Relaxed structures from a DFT study of a Si dangling bond (backed by three C) near the interface of Al2O3 on 4H-SiC(0001)

They can include metastable forms and reference structures, such as a clean host or a free molecule. Learned potentials proposed many of the starting structures, and made any amorphous part.

A periodic cell (Al50C75H3O81Si75, charge +1), relaxed in HSE06:
284
Lattice="11.0974 0 0 -0.4268 11.0892 0 0.2194 0.2714 24.2736" pbc="T T T"
C 8.166 0.789 0.124
C 10.315 3.075 0.225
C 7.304 3.739 0.216
C 4.272 4.431 0.182
C 6.475 6.649 0.228
C 0.427 8.202 0.208
C 5.575 9.62 0.185
C 0.047 0.083 0.288
C 5.164 1.512 0.321
C 3.42 7.51 0.282
C 8.668 8.905 0.253
C 2.579 10.473 0.275
C 2.206 2.33 0.372
C 1.28 5.228 0.366
C 9.45 5.972 0.429
Si 6.474 0.258 0.803
Si 8.597 2.513 0.79
Si 5.598 3.264 0.845
Si 4.729 6.185 0.767
Si 6.884 8.394 0.791
Si 0.45 1.833 0.88
Si 7.721 5.442 0.903
Si 1.693 7.008 0.865
Si 3.911 9.204 0.905
Si 0.865 9.892 0.883
Si 8.991 10.674 0.854
Si 3.48 1.066 0.985
Si 2.626 4.049 1
Si 9.904 7.694 0.986
Si 10.697 4.734 1.053
C 6.461 0.293 2.725
C 8.592 2.517 2.725
C 4.728 6.221 2.709
C 6.898 8.434 2.715
C 3.464 1.054 2.83
C 0.483 1.799 2.777
C 5.595 3.266 2.753
C 2.609 4.022 2.849
C 7.724 5.466 2.791
C 1.742 6.963 2.776
C 9.874 7.702 2.843
C 3.882 9.202 2.781
C 0.907 9.921 2.777
C 9.015 10.663 2.755
C 10.71 4.737 2.885
Si 1.748 0.554 3.414
Si 9.862 1.299 3.388
Si 6.886 2.024 3.359
Si 3.905 2.785 3.429
Si 8.989 4.229 3.426
Si 6.01 4.993 3.383
Si 3.039 5.756 3.41
Si 8.153 7.2 3.4
Si 5.178 7.945 3.352
Si 2.178 8.688 3.405
Si 10.292 9.438 3.412
Si 7.309 10.159 3.37
Si 4.337 10.908 3.408
Si 0.902 3.506 3.455
Si 0.052 6.475 3.455
C 1.754 0.554 5.305
C 9.865 1.301 5.292
C 6.878 2.029 5.271
C 3.896 2.777 5.316
C 0.906 3.507 5.334
C 9.003 4.242 5.315
C 6.015 4.997 5.289
C 3.039 5.742 5.311
C 0.051 6.47 5.334
C 8.153 7.21 5.295
C 5.172 7.948 5.271
C 2.182 8.686 5.303
C 10.294 9.438 5.303
C 7.306 10.164 5.274
C 4.322 10.908 5.298
Si 6.456 0.305 5.904
Si 3.463 1.048 5.919
Si 0.475 1.781 5.932
Si 8.576 2.52 5.919
Si 5.61 3.266 5.905
Si 2.613 4.009 5.925
Si 10.715 4.741 5.937
Si 7.728 5.484 5.908
Si 4.746 6.231 5.909
Si 1.755 6.965 5.932
Si 9.862 7.711 5.92
Si 6.878 8.446 5.9
Si 3.893 9.183 5.907
Si 0.904 9.918 5.925
Si 9.009 10.665 5.911
C 6.447 0.304 7.793
C 3.464 1.051 7.806
C 0.48 1.781 7.819
C 8.571 2.524 7.811
C 5.615 3.27 7.801
C 2.61 4.005 7.819
C 10.717 4.74 7.822
C 7.742 5.489 7.795
C 4.748 6.231 7.832
C 1.751 6.955 7.824
C 9.863 7.713 7.801
C 6.875 8.452 7.793
C 3.889 9.189 7.809
C 0.908 9.91 7.813
C 9.007 10.667 7.8
Si 8.142 0.796 8.435
Si 5.177 1.541 8.419
Si 2.189 2.277 8.445
Si 10.283 3.006 8.432
Si 7.317 3.78 8.449
Si 4.32 4.472 8.396
Si 9.445 5.993 8.438
Si 6.493 6.729 8.401
Si 3.44 7.481 8.409
Si 0.467 8.188 8.447
Si 8.582 8.944 8.432
Si 5.599 9.676 8.447
Si 2.605 10.425 8.448
Si 10.723 11.138 8.432
Si 1.323 5.228 8.456
C 8.119 0.79 10.33
C 5.176 1.564 10.292
C 10.271 2.991 10.311
C 4.326 4.487 10.336
C 9.452 6.009 10.309
C 6.483 6.723 10.317
C 3.445 7.463 10.349
C 0.481 8.168 10.34
C 8.57 8.946 10.31
C 10.731 11.121 10.316
C 2.201 2.291 10.357
C 7.323 3.808 10.366
C 1.321 5.212 10.365
C 5.588 9.668 10.35
C 2.61 10.431 10.354
Si 4.767 6.236 10.499
Si 0.473 1.767 10.899
Si 8.558 2.508 10.899
Si 5.639 3.264 10.929
Si 10.674 4.727 10.941
Si 9 10.666 10.906
Si 6.407 0.309 10.975
Si 3.49 1.074 10.961
Si 2.605 4.011 10.957
Si 7.792 5.541 11.032
Si 1.731 6.922 10.973
Si 9.851 7.73 10.96
Si 6.875 8.454 10.994
Si 3.889 9.197 10.959
Si 0.906 9.885 10.956
H 0.503 1.726 12.373
O 10.548 4.662 12.521
O 9.071 10.737 12.536
O 6.179 0.358 12.601
O 3.637 1.165 12.633
O 8.435 2.448 12.557
O 5.609 3.206 12.593
O 2.796 4.041 12.628
O 7.954 5.745 12.645
O 1.844 6.884 12.623
O 9.737 7.902 12.608
O 6.888 8.286 12.583
O 3.783 9.267 12.599
O 0.89 9.67 12.593
Al 4.255 10.832 13.48
Al 4.022 2.899 13.566
Al 8.097 7.435 13.553
Al 9.376 4.066 13.684
Al 1.985 8.48 13.692
Al 10.162 9.425 13.697
Al 9.568 1.025 13.759
Al 6.912 2.358 13.757
Al 2.533 5.396 13.977
O 10.34 2.592 14.133
O 10.487 11.105 14.402
O 7.96 1.022 14.599
O 5.147 1.948 14.632
O 7.746 3.771 14.577
O 8.683 8.909 14.608
O 2.713 10.126 14.586
O 3.933 4.386 14.734
O 2.866 7.063 14.725
O 0.462 8.752 14.776
O 2.033 1.672 14.876
Al 1.095 11.048 14.884
O 1.253 4.533 14.971
Al 0.705 2.782 15.077
O 9.772 5.2 15.055
O 5.147 10.467 15.131
O 7.636 6.814 15.231
Al 7.959 5.134 15.725
Al 6.684 11.179 15.781
Al 0.13 5.478 16.001
Al 3.82 9.612 16.064
Al 4.745 1.376 16.248
Al 8.148 8.38 16.221
Al 4.446 4.387 16.427
Al 2.836 7.159 16.489
O 10.956 2.381 16.643
O 0.972 6.882 16.624
Al 0.371 8.611 16.611
O 0.582 10.678 16.621
O 6.235 4.368 16.753
O 4.523 8.004 16.819
O 2.303 8.879 16.834
O 6.404 1.382 16.889
O 7.364 10.01 16.894
O 3.467 11.119 17.011
O 4.052 2.769 17.137
O 9.702 8.455 17.149
O 8.896 5.069 17.317
O 3.252 5.529 17.263
Al 0.235 0.943 17.585
O 0.349 4.694 17.646
Al 6.852 2.943 17.703
O 7.288 7.443 17.705
Al 10.04 3.563 17.764
Al 1.921 10.437 17.852
O 8.532 2.627 18.098
Al 5.627 7.78 18.2
O 1.851 1.088 18.384
Al 1.883 5.161 18.421
Al 8.638 6.479 18.362
O 9.655 11.213 18.547
Al 3.28 2.107 18.584
O 0.58 9.061 18.619
Al 7.124 10.307 18.683
O 5.545 9.478 18.885
Al 9.895 9.072 18.98
O 10.642 2.596 19.233
O 2.378 3.548 19.207
O 2.706 9.976 19.334
Al 9.148 1.449 19.404
O 6.16 3.459 19.361
O 9.816 7.24 19.421
O 7.371 0.807 19.546
O 4.602 1.181 19.481
O 5.357 6.459 19.512
O 8.187 9.298 19.614
O 1.696 6.429 19.682
Al 4.309 10.46 19.677
O 8.129 5.513 19.765
Al 1.779 8.418 19.84
Al 6.473 5.117 19.947
Al 1.013 2.834 20.124
Al 5.914 2.05 20.459
O 3.367 8.118 20.626
Al 9.428 6.293 20.925
O 10.203 9.694 20.964
O 1.517 1.365 21.055
Al 4.425 6.885 21.058
O 9.614 1.152 21.204
O 0.676 4.178 21.196
Al 1.505 5.81 21.427
Al 8.511 9.185 21.413
O 4.504 10.319 21.441
Al 11.152 0.258 21.499
O 1.364 9.101 21.522
O 4.418 2.552 21.611
O 3.422 5.468 21.608
O 11.024 6.845 21.733
O 8.278 7.398 21.716
O 7.203 2.338 21.791
O 6.443 5.144 21.783
O 5.722 7.87 21.858
O 9.245 4.697 22.018
Al 3.022 9.326 22.049
O 7.26 10.355 21.972
Al 2.985 1.44 22.137
Al 8.253 0.938 22.381
Al 7.656 3.956 22.52
Al -0.013 8.53 22.525
Al 5.744 9.589 22.492
Al 3.941 4.063 22.622
Al 6.882 6.782 22.571
Al 10.837 4.218 22.739
O 3.53 8.06 23.148
O 9.353 9.142 23.131
O 2.759 10.962 23.051
O 0.381 0.34 23.151
O 2.611 2.814 23.192
O 1.224 5.263 23.228
H 5.358 1.779 23.501
H 9.721 6.29 23.615

A periodic cell (Al50C75H3O81Si75, net moment 1 μB), relaxed in HSE06:
284
Lattice="11.0974 0 0 -0.4268 11.0892 0 0.2194 0.2714 24.2736" pbc="T T T"
C 8.167 0.788 0.126
C 10.316 3.074 0.226
C 7.304 3.738 0.217
C 4.272 4.43 0.182
C 6.475 6.647 0.229
C 0.426 8.2 0.209
C 5.576 9.618 0.186
C 0.046 0.082 0.29
C 5.164 1.509 0.322
C 3.42 7.509 0.28
C 8.668 8.903 0.255
C 2.578 10.471 0.274
C 2.206 2.329 0.373
C 1.281 5.227 0.369
C 9.451 5.97 0.43
Si 6.474 0.257 0.809
Si 8.597 2.512 0.796
Si 5.598 3.262 0.85
Si 4.729 6.183 0.772
Si 6.884 8.393 0.797
Si 0.45 1.832 0.885
Si 7.721 5.441 0.908
Si 1.693 7.007 0.87
Si 3.91 9.202 0.907
Si 0.864 9.891 0.887
Si 8.991 10.672 0.859
Si 3.48 1.064 0.988
Si 2.626 4.047 1.004
Si 9.904 7.692 0.992
Si 10.697 4.732 1.057
C 6.461 0.29 2.728
C 8.592 2.515 2.727
C 4.727 6.219 2.708
C 6.898 8.431 2.716
C 3.464 1.052 2.831
C 0.483 1.796 2.779
C 5.595 3.263 2.754
C 2.609 4.019 2.85
C 7.724 5.464 2.792
C 1.742 6.961 2.776
C 9.873 7.7 2.845
C 3.882 9.199 2.78
C 0.906 9.918 2.778
C 9.014 10.66 2.757
C 10.71 4.734 2.887
Si 1.748 0.551 3.42
Si 9.861 1.296 3.394
Si 6.885 2.022 3.366
Si 3.905 2.783 3.436
Si 8.988 4.228 3.434
Si 6.01 4.99 3.389
Si 3.039 5.754 3.416
Si 8.152 7.197 3.409
Si 5.178 7.942 3.359
Si 2.179 8.685 3.412
Si 10.292 9.435 3.419
Si 7.308 10.155 3.378
Si 4.336 10.905 3.415
Si 0.902 3.504 3.462
Si 0.053 6.472 3.462
C 1.754 0.551 5.307
C 9.865 1.297 5.294
C 6.877 2.025 5.274
C 3.897 2.774 5.318
C 0.906 3.505 5.336
C 9.001 4.24 5.318
C 6.015 4.993 5.287
C 3.039 5.738 5.308
C 0.052 6.468 5.337
C 8.152 7.206 5.3
C 5.172 7.944 5.269
C 2.183 8.682 5.305
C 10.294 9.435 5.306
C 7.305 10.158 5.278
C 4.322 10.903 5.3
Si 6.455 0.301 5.913
Si 3.465 1.044 5.926
Si 0.475 1.779 5.937
Si 8.575 2.518 5.926
Si 5.609 3.267 5.918
Si 2.615 4.009 5.938
Si 10.715 4.738 5.945
Si 7.723 5.482 5.923
Si 4.746 6.227 5.922
Si 1.759 6.96 5.945
Si 9.861 7.706 5.928
Si 6.873 8.438 5.916
Si 3.894 9.175 5.92
Si 0.905 9.914 5.931
Si 9.007 10.66 5.918
C 6.446 0.298 7.798
C 3.464 1.046 7.808
C 0.48 1.777 7.82
C 8.571 2.519 7.814
C 5.613 3.271 7.805
C 2.615 4.005 7.822
C 10.716 4.737 7.826
C 7.734 5.488 7.804
C 4.747 6.226 7.811
C 1.758 6.951 7.828
C 9.863 7.709 7.804
C 6.869 8.439 7.803
C 3.889 9.178 7.815
C 0.909 9.906 7.815
C 9.005 10.661 7.803
Si 8.14 0.791 8.439
Si 5.177 1.542 8.423
Si 2.193 2.278 8.447
Si 10.283 3.003 8.435
Si 4.328 4.497 8.435
Si 9.438 5.989 8.443
Si 6.459 6.712 8.449
Si 8.575 8.934 8.437
Si 10.723 11.133 8.433
Si 7.313 3.78 8.454
Si 1.329 5.226 8.46
Si 3.464 7.453 8.45
Si 0.473 8.179 8.451
Si 5.596 9.665 8.457
Si 2.61 10.415 8.451
C 8.116 0.785 10.334
C 5.177 1.555 10.294
C 10.27 2.989 10.313
C 4.328 4.484 10.331
C 9.456 6.005 10.314
C 6.469 6.709 10.335
C 3.449 7.452 10.349
C 0.481 8.166 10.343
C 8.57 8.941 10.314
C 10.727 11.119 10.315
C 2.198 2.284 10.356
C 7.324 3.803 10.37
C 1.328 5.208 10.366
C 5.584 9.657 10.362
C 2.609 10.429 10.356
Si 0.473 1.764 10.897
Si 8.554 2.506 10.896
Si 5.626 3.268 10.918
Si 2.626 4.006 10.947
Si 10.685 4.728 10.939
Si 4.761 6.223 10.93
Si 0.906 9.884 10.95
Si 8.997 10.659 10.903
Si 6.401 0.297 10.976
Si 3.49 1.071 10.957
Si 7.785 5.548 11.034
Si 1.75 6.924 10.967
Si 9.854 7.728 10.957
Si 6.872 8.426 10.995
Si 3.875 9.171 10.956
H 0.496 1.717 12.371
O 10.569 4.66 12.521
O 9.076 10.739 12.536
O 6.174 0.347 12.605
O 3.637 1.166 12.634
O 8.438 2.444 12.559
O 5.621 3.196 12.589
O 2.788 4.021 12.627
O 1.833 6.88 12.629
O 9.745 7.905 12.61
O 6.908 8.292 12.592
O 3.751 9.264 12.607
O 0.887 9.686 12.593
O 7.994 5.723 12.66
Al 4.036 2.918 13.549
Al 8.11 7.431 13.55
Al 4.243 10.835 13.471
Al 9.564 1.042 13.747
Al 6.911 2.365 13.749
Al 9.367 4.09 13.664
Al 2.012 8.492 13.669
Al 10.161 9.438 13.683
Al 2.556 5.42 13.931
O 10.331 2.61 14.135
O 10.47 11.115 14.412
O 7.958 1.03 14.599
O 5.146 1.964 14.635
O 7.746 3.774 14.583
O 8.697 8.908 14.612
O 2.718 10.139 14.596
O 3.939 4.398 14.726
O 2.876 7.083 14.722
O 0.478 8.785 14.773
O 2.017 1.657 14.892
Al 1.082 11.033 14.875
O 1.271 4.541 14.956
Al 0.706 2.79 15.061
O 9.775 5.21 15.055
O 5.141 10.484 15.14
O 7.64 6.82 15.237
Al 7.966 5.139 15.719
Al 6.682 11.188 15.779
Al 0.148 5.481 15.978
Al 3.815 9.621 16.065
Al 4.74 1.375 16.239
Al 8.153 8.385 16.217
Al 4.441 4.389 16.415
Al 2.837 7.164 16.48
O 10.956 2.392 16.641
O 0.97 6.892 16.612
Al 0.373 8.621 16.599
O 0.578 10.671 16.626
O 6.226 4.375 16.759
O 4.524 8.012 16.824
O 2.305 8.883 16.846
O 6.398 1.385 16.893
O 7.364 10.017 16.893
O 3.465 11.124 17.027
O 4.047 2.771 17.132
O 9.705 8.463 17.152
O 8.887 5.069 17.319
O 3.25 5.535 17.262
Al 0.232 0.944 17.566
O 0.349 4.705 17.636
Al 6.848 2.949 17.695
O 7.289 7.451 17.711
Al 10.038 3.571 17.755
Al 1.917 10.439 17.858
O 8.528 2.63 18.091
Al 5.627 7.785 18.201
O 1.841 1.093 18.385
Al 1.881 5.165 18.414
Al 8.636 6.479 18.36
O 9.653 11.229 18.543
Al 3.276 2.106 18.574
O 0.58 9.063 18.629
Al 7.127 10.314 18.681
O 5.547 9.483 18.89
Al 9.897 9.067 18.977
O 10.629 2.621 19.24
O 2.375 3.55 19.202
O 2.701 9.986 19.346
Al 9.148 1.462 19.401
O 6.161 3.462 19.362
O 9.814 7.239 19.421
O 7.37 0.812 19.549
O 4.598 1.186 19.484
O 5.359 6.462 19.515
O 8.192 9.307 19.614
O 1.696 6.429 19.683
Al 4.308 10.466 19.676
O 8.129 5.514 19.767
Al 1.78 8.419 19.842
Al 6.472 5.118 19.947
Al 1.01 2.836 20.119
Al 5.915 2.052 20.456
O 3.372 8.121 20.62
Al 9.426 6.293 20.925
O 10.205 9.697 20.967
O 1.514 1.368 21.055
Al 4.426 6.887 21.061
O 9.613 1.156 21.204
O 0.68 4.177 21.199
Al 1.505 5.81 21.428
Al 8.514 9.189 21.414
O 4.506 10.32 21.441
Al 11.149 0.262 21.5
O 1.367 9.091 21.526
O 4.418 2.554 21.613
O 3.423 5.468 21.609
O 11.021 6.844 21.733
O 8.277 7.4 21.713
O 7.203 2.34 21.792
O 6.445 5.146 21.784
O 5.725 7.872 21.859
O 9.245 4.697 22.018
Al 3.024 9.327 22.049
O 7.261 10.357 21.972
Al 2.983 1.442 22.136
Al 8.254 0.941 22.383
Al 7.656 3.957 22.523
Al -0.013 8.528 22.531
Al 5.746 9.591 22.495
Al 3.94 4.063 22.625
Al 6.884 6.784 22.574
Al 10.838 4.219 22.742
O 2.757 10.962 23.048
O 3.531 8.057 23.144
O 9.353 9.14 23.132
O 0.378 0.338 23.151
O 2.609 2.814 23.193
O 1.225 5.264 23.229
H 5.357 1.776 23.502
H 9.721 6.289 23.616

A periodic cell (Al50C75H3O81Si75, charge -1), relaxed in HSE06:
284
Lattice="11.0974 0 0 -0.4268 11.0892 0 0.2194 0.2714 24.2736" pbc="T T T"
C 8.165 0.787 0.124
C 10.314 3.073 0.224
C 7.301 3.737 0.217
C 4.269 4.429 0.183
C 6.473 6.646 0.228
C 0.423 8.199 0.209
C 5.574 9.617 0.185
C 0.044 0.081 0.29
C 5.162 1.508 0.322
C 3.418 7.508 0.278
C 8.665 8.902 0.258
C 2.575 10.47 0.272
C 2.203 2.328 0.373
C 1.278 5.227 0.369
C 9.447 5.969 0.431
Si 6.472 0.255 0.811
Si 8.594 2.511 0.798
Si 4.726 6.182 0.775
Si 6.881 8.391 0.801
Si 0.447 1.831 0.887
Si 5.595 3.261 0.853
Si 7.718 5.439 0.912
Si 1.69 7.007 0.871
Si 3.908 9.201 0.908
Si 0.861 9.889 0.887
Si 8.987 10.671 0.862
Si 3.477 1.062 0.989
Si 2.623 4.046 1.007
Si 9.901 7.69 0.994
Si 10.694 4.731 1.059
C 6.457 0.287 2.727
C 8.587 2.513 2.727
C 4.723 6.216 2.708
C 6.893 8.428 2.717
C 3.46 1.049 2.83
C 0.478 1.794 2.779
C 5.59 3.26 2.754
C 2.604 4.016 2.85
C 7.719 5.462 2.793
C 1.737 6.958 2.775
C 9.868 7.697 2.846
C 3.877 9.196 2.779
C 0.902 9.915 2.777
C 9.009 10.658 2.757
C 10.705 4.732 2.887
Si 1.743 0.548 3.422
Si 9.856 1.293 3.398
Si 6.88 2.018 3.371
Si 3.9 2.781 3.441
Si 8.983 4.226 3.44
Si 6.004 4.988 3.397
Si 3.034 5.751 3.422
Si 8.146 7.194 3.416
Si 5.172 7.938 3.366
Si 2.174 8.682 3.416
Si 10.287 9.431 3.422
Si 7.303 10.151 3.384
Si 4.332 10.901 3.418
Si 0.897 3.502 3.466
Si 0.048 6.47 3.467
C 1.747 0.547 5.306
C 9.857 1.292 5.294
C 6.87 2.02 5.274
C 3.89 2.77 5.318
C 0.899 3.501 5.336
C 8.993 4.238 5.322
C 6.007 4.989 5.289
C 3.033 5.735 5.309
C 0.046 6.464 5.338
C 8.145 7.201 5.303
C 5.164 7.938 5.271
C 2.177 8.678 5.305
C 10.287 9.43 5.306
C 7.297 10.15 5.281
C 4.315 10.898 5.3
Si 6.448 0.295 5.919
Si 3.459 1.04 5.929
Si 0.468 1.775 5.94
Si 8.567 2.514 5.933
Si 5.603 3.264 5.928
Si 2.609 4.006 5.946
Si 7.712 5.479 5.938
Si 4.739 6.222 5.939
Si 9.853 7.701 5.935
Si 6.863 8.429 5.932
Si 3.889 9.169 5.929
Si 0.899 9.909 5.935
Si 8.999 10.654 5.923
Si 10.707 4.735 5.952
Si 1.754 6.955 5.954
C 6.437 0.291 7.8
C 3.457 1.04 7.805
C 0.472 1.771 7.816
C 8.563 2.513 7.816
C 5.606 3.267 7.806
C 2.607 4 7.822
C 10.707 4.733 7.83
C 7.719 5.485 7.815
C 4.737 6.219 7.817
C 1.751 6.945 7.829
C 9.853 7.703 7.806
C 6.856 8.426 7.815
C 3.882 9.169 7.815
C 0.901 9.9 7.812
C 8.995 10.653 7.803
Si 8.13 0.784 8.442
Si 5.17 1.539 8.426
Si 2.186 2.274 8.447
Si 10.275 2.998 8.437
Si 8.561 8.924 8.445
Si 10.713 11.127 8.432
Si 7.304 3.776 8.463
Si 4.321 4.498 8.465
Si 1.325 5.221 8.468
Si 9.424 5.984 8.452
Si 6.43 6.699 8.502
Si 3.461 7.44 8.482
Si 0.466 8.172 8.454
Si 5.585 9.655 8.466
Si 2.605 10.406 8.452
C 8.108 0.778 10.335
C 5.172 1.543 10.293
C 2.185 2.27 10.349
C 10.263 2.984 10.312
C 4.318 4.471 10.33
C 9.445 6 10.319
C 0.466 8.165 10.342
C 8.555 8.934 10.318
C 10.714 11.113 10.308
C 7.317 3.796 10.374
C 1.325 5.202 10.37
C 6.428 6.69 10.38
C 3.437 7.444 10.351
C 5.571 9.646 10.368
C 2.599 10.425 10.351
Si 0.465 1.757 10.89
Si 8.546 2.503 10.894
Si 5.608 3.27 10.91
Si 2.634 3.991 10.941
Si 10.684 4.727 10.936
Si 3.857 9.147 10.95
Si 0.897 9.883 10.941
Si 8.986 10.65 10.902
Si 6.391 0.284 10.975
Si 3.482 1.063 10.95
Si 7.762 5.553 11.045
Si 1.751 6.929 10.963
Si 9.845 7.724 10.956
Si 6.852 8.4 11.005
Si 4.699 6.193 11.232
H 0.484 1.704 12.366
O 10.573 4.657 12.516
O 9.081 10.743 12.535
O 6.173 0.333 12.606
O 3.636 1.155 12.628
O 8.445 2.438 12.56
O 5.632 3.172 12.584
O 2.768 3.958 12.623
O 1.795 6.905 12.63
O 9.747 7.91 12.611
O 6.925 8.315 12.607
O 3.721 9.269 12.607
O 0.878 9.706 12.589
O 8.017 5.715 12.676
Al 4.043 2.917 13.535
Al 8.118 7.435 13.547
Al 4.237 10.839 13.464
Al 2.039 8.509 13.644
Al 9.571 1.057 13.74
Al 6.915 2.37 13.742
Al 9.372 4.101 13.655
Al 10.167 9.451 13.671
Al 2.706 5.489 13.813
O 10.343 2.622 14.133
O 10.466 11.125 14.417
O 7.964 1.036 14.599
O 5.147 1.956 14.629
O 7.757 3.774 14.589
O 8.712 8.915 14.615
O 2.729 10.159 14.603
O 3.979 4.401 14.707
O 2.914 7.133 14.706
O 0.496 8.815 14.766
O 2.024 1.651 14.894
O 1.331 4.559 14.917
Al 1.081 11.031 14.864
Al 0.741 2.821 15.028
O 9.797 5.208 15.06
O 5.148 10.486 15.145
O 7.662 6.827 15.246
Al 7.988 5.144 15.71
Al 6.688 11.192 15.773
Al 0.207 5.484 15.923
Al 3.819 9.626 16.059
Al 4.744 1.373 16.23
Al 8.168 8.392 16.213
Al 4.449 4.393 16.395
Al 2.85 7.171 16.458
O 10.979 2.409 16.627
O 0.989 6.904 16.591
Al 0.388 8.629 16.582
O 0.588 10.672 16.626
O 6.228 4.38 16.761
O 4.535 8.022 16.829
O 6.402 1.387 16.892
O 2.315 8.89 16.854
O 7.374 10.025 16.894
O 3.477 11.127 17.039
O 4.052 2.774 17.123
O 9.72 8.473 17.15
O 8.879 5.065 17.321
O 3.263 5.543 17.251
Al 0.243 0.954 17.54
O 0.361 4.722 17.608
Al 6.858 2.956 17.68
Al 10.051 3.584 17.726
O 7.301 7.462 17.719
Al 1.924 10.444 17.859
O 8.54 2.631 18.07
Al 5.636 7.792 18.2
O 1.844 1.103 18.384
Al 1.888 5.175 18.394
Al 8.64 6.474 18.355
O 9.669 11.251 18.536
Al 3.282 2.113 18.561
O 0.588 9.066 18.635
Al 7.136 10.325 18.677
O 5.559 9.491 18.897
Al 9.907 9.062 18.963
O 10.627 2.652 19.237
O 2.381 3.559 19.194
Al 9.16 1.48 19.386
O 6.174 3.464 19.359
O 9.816 7.24 19.417
O 2.701 9.999 19.356
O 7.379 0.824 19.549
O 4.603 1.193 19.484
O 5.367 6.465 19.516
O 8.209 9.323 19.612
O 1.701 6.43 19.68
Al 4.313 10.473 19.672
O 8.135 5.517 19.768
Al 1.788 8.419 19.837
Al 6.479 5.12 19.943
Al 1.015 2.843 20.106
Al 5.926 2.054 20.448
O 3.385 8.125 20.611
Al 9.428 6.294 20.922
O 10.215 9.7 20.981
O 1.514 1.375 21.053
Al 4.432 6.888 21.058
O 9.616 1.164 21.198
O 0.687 4.177 21.2
Al 1.506 5.811 21.423
Al 8.52 9.194 21.412
O 4.511 10.324 21.44
Al 11.15 0.272 21.498
O 1.375 9.075 21.526
O 4.42 2.558 21.613
O 3.425 5.472 21.609
O 11.02 6.842 21.731
O 8.278 7.404 21.708
O 7.205 2.343 21.793
O 6.45 5.15 21.782
O 5.728 7.875 21.86
O 9.247 4.697 22.019
Al 3.03 9.327 22.043
O 7.265 10.361 21.969
Al 2.986 1.445 22.131
Al 8.258 0.945 22.379
Al 7.657 3.96 22.525
Al -0.013 8.532 22.527
Al 5.75 9.594 22.494
Al 3.938 4.064 22.626
Al 6.888 6.787 22.574
Al 10.842 4.218 22.74
O 2.755 10.962 23.044
O 3.532 8.056 23.141
O 9.348 9.137 23.135
O 0.372 0.338 23.151
O 2.608 2.813 23.192
O 1.225 5.265 23.228
H 5.356 1.776 23.502
H 9.718 6.287 23.617
